Relaxed surfaces of ZrNb8 (I4/mmm)

Miller indices refer to the conventional cell with roughly a = 10.0 Å, c = 3.3 Å. A slab's termination, or an adsorbate's site, needn't be the most stable one. Unless it was free, the lattice is the bulk crystal's, which may come from another functional.

A (110) slab (16 Nb and 2 Zr atoms), relaxed in r2SCAN with the first 6 atoms held:
18
Lattice="3.3237 0 0 1.6619 7.0901 0 0 0 26.7947" pbc="T T F"
Nb 0 0 12.12
Nb 1.662 2.386 12.205
Nb 3.324 4.705 12.205
Zr 1.662 0 14.59
Nb 3.324 2.47 14.59
Nb 1.662 4.62 14.59
Zr 0 0 7.506
Nb 1.662 2.487 7.653
Nb 3.324 4.603 7.653
Nb 1.662 0 9.907
Nb 3.324 2.363 9.886
Nb 1.662 4.727 9.886
Nb 1.662 2.374 16.968
Nb 3.324 4.716 16.968
Nb 0 0 17.056
Nb 1.662 0 19.164
Nb 3.324 2.407 19.19
Nb 1.662 4.683 19.19

A (301) slab (40 Nb and 5 Zr atoms), relaxed in r2SCAN:
45
Lattice="8.6675 0 0 2.8677 8.1794 0 0 0 24.5338" pbc="T T F"
Zr 3.864 2.74 7.537
Nb 6.85 2.74 7.689
Nb 9.456 2.839 7.651
Nb 7.73 5.481 7.689
Nb 10.523 5.466 7.69
Nb 4.853 5.558 7.689
Nb 5.807 7.984 7.651
Nb 8.64 8.122 7.69
Nb 11.448 8.118 7.722
Nb 4.859 1.338 9.9
Zr 1.927 1.367 9.852
Nb 7.634 1.392 9.884
Nb 2.871 4.143 9.9
Nb 5.758 4.083 9.904
Nb 3.84 6.744 9.884
Nb 8.64 4.099 9.957
Nb 6.727 6.797 9.957
Nb 9.597 6.805 9.954
Nb 5.681 0.046 12.229
Nb 3.857 2.735 12.238
Nb 1.923 5.346 12.229
Zr 0 0 12.267
Nb 6.72 2.746 12.267
Nb 9.612 2.834 12.305
Nb 4.815 5.433 12.267
Nb 7.678 5.444 12.295
Nb 5.854 8.133 12.305
Nb 1.939 1.375 14.58
Nb 4.808 1.382 14.577
Nb 7.696 1.436 14.65
Nb 8.665 4.037 14.634
Nb 2.895 4.08 14.577
Nb 5.777 4.097 14.63
Nb 3.901 6.787 14.65
Nb 6.676 6.841 14.634
Zr 9.608 6.813 14.682
Nb 0.087 0.062 16.812
Nb 2.895 0.057 16.844
Nb 6.683 2.622 16.844
Nb 1.012 2.713 16.844
Nb 3.805 2.698 16.845
Nb 4.685 5.439 16.844
Nb 5.728 0.195 16.883
Nb 2.08 5.341 16.883
Zr 7.672 5.44 16.997

A (100) slab (24 Nb and 3 Zr atoms), relaxed in r2SCAN with the first 9 atoms held:
27
Lattice="3.3237 0 0 0 10.027 0 0 0 28.4006" pbc="T T F"
Nb 1.662 1.64 12.513
Zr 1.662 5.013 12.513
Nb 1.662 8.387 12.513
Nb 0 0 14.153
Nb 0 3.267 14.26
Nb 0 6.76 14.26
Nb 1.662 1.747 15.78
Nb 1.662 8.28 15.78
Nb 1.662 5.013 15.887
Zr 0 0 7.469
Nb 0 3.335 7.742
Nb 0 6.692 7.742
Nb 1.662 1.686 9.144
Nb 1.662 8.341 9.144
Nb 1.662 5.013 9.184
Nb 0 0 10.779
Nb 0 3.284 10.754
Nb 0 6.743 10.754
Zr 0 0 17.541
Nb 0 3.353 17.568
Nb 0 6.674 17.568
Nb 1.662 5.013 19.198
Nb 1.662 1.713 19.293
Nb 1.662 8.314 19.293
Nb 0 3.36 20.648
Nb 0 6.667 20.648
Nb 0 0 20.655

A (310) slab (32 Nb and 4 Zr atoms), relaxed in r2SCAN with the first 15 atoms held:
36
Lattice="3.3237 0 0 1.6619 15.854 0 0 0 27.6453" pbc="T T F"
Nb 1.662 4.238 11.708
Zr 3.324 9.512 11.738
Nb 1.662 14.787 11.767
Nb 3.324 2.066 12.699
Nb 1.662 7.303 12.842
Nb 3.324 12.713 12.805
Nb 3.324 5.38 13.804
Nb 3.324 15.824 13.842
Nb 1.662 10.617 13.947
Zr 1.662 3.171 14.908
Nb 3.324 8.446 14.938
Nb 1.662 13.75 14.879
Nb 3.324 11.578 15.87
Nb 3.324 0.961 16.013
Nb 1.662 6.371 15.975
Nb 3.324 7.3 7.804
Nb 1.662 12.681 7.825
Zr 3.324 0.095 8.599
Nb 1.662 5.287 8.626
Nb 3.324 10.649 8.608
Nb 1.662 8.413 9.515
Nb 3.324 3.246 9.653
Nb 3.324 13.727 9.665
Nb 1.662 1.104 10.694
Nb 3.324 6.322 10.677
Nb 1.662 11.713 10.683
Nb 1.662 9.488 16.984
Nb 3.324 14.807 17.016
Nb 3.324 4.224 17.133
Nb 3.324 7.386 18.011
Nb 1.662 1.986 18.063
Zr 1.662 12.58 18.165
Nb 1.662 5.239 18.878
Nb 1.662 15.795 18.864
Nb 3.324 10.352 19.143
Nb 1.662 8.463 19.877

A (210) slab (80 Nb and 10 Zr atoms), relaxed in r2SCAN:
90
Lattice="3.3237 0 0 0 44.842 0 0 0 26.2105" pbc="T T F"
Nb 0 29.73 7.741
Zr 0 0.058 7.804
Nb 0 7.289 7.845
Nb 1.662 27.613 8.341
Nb 1.662 5.185 8.393
Nb 1.662 12.607 8.513
Nb 1.662 35.08 8.451
Nb 1.662 42.649 8.535
Nb 1.662 20.261 8.664
Nb 0 25.46 9.031
Nb 0 32.961 8.992
Nb 0 10.498 9.071
Nb 0 18.214 9.073
Nb 0 40.661 9.121
Nb 0 3.063 9.151
Zr 1.662 38.275 9.538
Zr 1.662 15.808 9.587
Nb 1.662 30.609 9.571
Nb 1.662 8.172 9.686
Nb 1.662 23.31 9.743
Nb 1.662 0.83 9.945
Nb 0 13.43 10.441
Nb 0 35.893 10.372
Nb 0 28.383 10.465
Nb 0 5.967 10.571
Nb 0 20.946 10.644
Nb 0 43.382 10.698
Nb 1.662 26.134 11.199
Nb 1.662 33.747 11.161
Nb 1.662 3.787 11.344
Nb 1.662 11.302 11.25
Nb 1.662 18.673 11.317
Nb 1.662 41.112 11.359
Nb 0 23.912 11.847
Zr 0 31.399 11.901
Nb 0 38.922 11.946
Nb 0 1.532 12.009
Zr 0 8.978 12.027
Nb 0 16.487 11.975
Nb 1.662 14.282 12.622
Nb 1.662 36.727 12.58
Nb 1.662 29.063 12.706
Nb 1.662 6.672 12.845
Nb 1.662 21.667 12.764
Nb 1.662 44.074 12.86
Nb 0 11.965 13.447
Nb 0 26.96 13.366
Nb 0 34.399 13.351
Nb 0 4.569 13.504
Nb 0 19.349 13.589
Nb 0 41.747 13.631
Nb 1.662 17.145 14.236
Zr 1.662 24.653 14.183
Nb 1.662 32.1 14.201
Zr 1.662 2.233 14.31
Nb 1.662 39.552 14.264
Nb 1.662 9.719 14.363
Nb 0 14.958 14.894
Nb 0 29.844 14.867
Nb 0 37.362 14.852
Nb 0 7.498 15.011
Nb 0 22.33 14.96
Nb 0 44.726 15.049
Nb 1.662 35.091 15.513
Nb 1.662 12.686 15.567
Nb 1.662 27.665 15.639
Nb 1.662 5.248 15.746
Nb 1.662 20.201 15.769
Nb 1.662 42.581 15.839
Nb 0 32.802 16.265
Nb 0 10.321 16.467
Nb 0 25.459 16.525
Nb 0 3.023 16.639
Zr 0 17.823 16.624
Zr 0 40.198 16.672
Nb 1.662 15.417 17.137
Nb 1.662 23.134 17.14
Nb 1.662 30.568 17.06
Nb 1.662 37.813 17.089
Nb 1.662 0.671 17.219
Nb 1.662 8.171 17.179
Nb 0 13.371 17.546
Nb 0 21.024 17.698
Nb 0 35.824 17.675
Nb 0 28.446 17.817
Nb 0 43.393 17.759
Nb 0 6.018 17.87
Nb 1.662 26.343 18.365
Zr 1.662 33.573 18.407
Nb 1.662 3.901 18.469
